Relaxed point defects in Si25C23 (P3m1)

Each is one defect in a periodic cell, named by the atoms that it adds and removes. Nearby atoms may have rearranged, and its site needn't be the most stable one. Unless it was free, the lattice is the bulk crystal's, which may come from another functional.

One Si vacancy (C69Si74), relaxed in r2SCAN:
143
Lattice="-9.3221 -5.3821 0 18.6442 0 0 9.3221 5.3821 15.3296" pbc="T T T"
C -4.632 -2.806 1.932
C -1.642 -2.823 1.942
C 1.558 -2.667 1.926
C 10.835 -2.668 1.92
C 7.668 -2.579 1.902
C 4.731 -2.549 1.942
C 3.221 0.032 1.932
C 9.175 0.031 1.902
Si 12.408 0.013 1.897
C 15.518 -0.015 1.926
Si 18.622 0.012 1.897
Si 7.517 -0.752 2.432
Si -0.017 -3.578 2.575
Si 6.198 -3.578 2.575
Si 12.397 -3.569 2.581
Si -3.167 -3.746 2.681
Si 3.159 -3.34 2.666
Si 9.23 -3.338 2.656
Si -1.743 -1.065 2.666
Si 14.128 -1.055 2.665
Si 1.763 -0.943 2.665
Si 10.613 -0.943 2.656
Si 4.767 -0.766 2.681
C -0.016 -3.569 4.502
C 6.19 -3.584 4.502
C 12.398 -3.57 4.51
C 9.284 -3.527 4.545
C 7.706 -0.861 4.468
C 10.804 -0.894 4.545
C -3.135 -3.57 4.572
C 3.096 -3.533 4.553
C 1.571 -0.893 4.554
C 4.631 -0.882 4.572
C 13.988 -0.914 4.554
C 17.037 -0.914 4.553
Si 7.723 -2.645 5.139
Si 9.26 0.016 5.139
Si 12.402 0.013 5.109
Si 18.619 0.017 5.109
Si -1.576 -2.692 5.176
Si 1.534 -2.677 5.176
Si 4.651 -2.671 5.176
Si 10.845 -2.674 5.172
Si 13.957 -2.69 5.182
Si 3.093 0.022 5.182
Si 6.191 0.014 5.18
Si 15.515 0.01 5.176
C 12.41 0.01 7.033
C 18.626 0.012 7.033
C -1.568 -2.687 7.072
C 1.532 -2.683 7.07
C 4.65 -2.681 7.072
C 7.742 -2.672 7.051
C 10.862 -2.683 7.067
C 13.961 -2.687 7.076
C 3.093 0.017 7.076
C 6.198 0.01 7.077
C 9.292 0.014 7.051
C 15.519 0.015 7.07
Si 1.534 -0.883 7.683
Si 4.647 -0.887 7.697
Si 7.749 -0.886 7.69
Si 10.856 -0.883 7.672
Si 13.962 -0.887 7.683
Si 17.078 -0.887 7.681
Si 6.199 1.801 7.697
Si 9.304 1.8 7.69
Si 12.415 1.8 7.681
Si 15.522 1.807 7.69
Si 18.622 1.804 7.672
Si 21.734 1.804 7.7
C 1.544 -0.889 9.59
C 4.652 -0.891 9.595
C 7.76 -0.892 9.591
C 10.867 -0.888 9.58
C 13.971 -0.892 9.59
C 17.083 -0.893 9.588
C 6.205 1.799 9.595
C 9.312 1.799 9.585
C 12.422 1.798 9.588
C 15.527 1.8 9.585
C 18.632 1.797 9.58
C 21.742 1.799 9.593
Si 3.103 0.008 10.218
Si 6.207 0.005 10.222
Si 9.314 0.01 10.207
Si 12.421 0.005 10.217
Si 15.528 0.009 10.207
Si 18.635 0.004 10.217
Si 7.761 2.691 10.215
Si 10.864 2.694 10.207
Si 13.98 2.698 10.215
Si 17.078 2.693 10.207
Si 20.191 2.695 10.203
Si 23.296 2.691 10.218
C -0.002 -0.002 12.13
C 3.117 0.008 12.12
C 6.218 -0.002 12.122
C 9.319 0.012 12.103
C 12.43 0.002 12.13
C 15.534 0.004 12.107
C 4.658 2.679 12.12
C 7.767 2.681 12.117
C 10.871 2.691 12.107
C 13.991 2.698 12.117
C 17.078 2.687 12.103
C 20.199 2.69 12.102
Si 1.58 -0.904 12.727
Si 7.778 -0.903 12.727
Si 10.853 -0.903 12.719
Si 12.434 1.822 12.728
Si 18.638 1.817 12.719
Si 7.746 4.467 12.728
Si 23.325 4.466 12.727
Si 4.671 -0.893 12.762
Si 6.216 1.783 12.762
Si 9.322 1.799 12.758
Si 15.533 1.792 12.758
Si 21.748 1.796 12.763
C 12.442 1.836 14.625
C 18.642 1.823 14.611
C 23.341 4.449 14.622
C 7.739 4.453 14.625
C 10.925 4.472 14.622
C 17.138 4.458 14.598
C 20.172 4.473 14.611
C 6.223 1.773 14.666
C 9.326 1.8 14.691
C 15.533 1.788 14.691
C 21.749 1.795 14.698
C 14.005 4.489 14.666
Si 0.006 -0.006 15.047
Si 12.437 -0.002 15.047
Si 3.144 -0.003 15.317
Si 9.314 -0.004 15.292
Si 4.682 2.66 15.317
Si 7.745 2.665 15.322
Si 10.89 2.701 15.312
Si 13.994 2.724 15.322
Si 17.09 2.7 15.292
Si 20.182 2.7 15.306
Si 15.624 5.332 15.324
Si 24.858 5.365 15.312
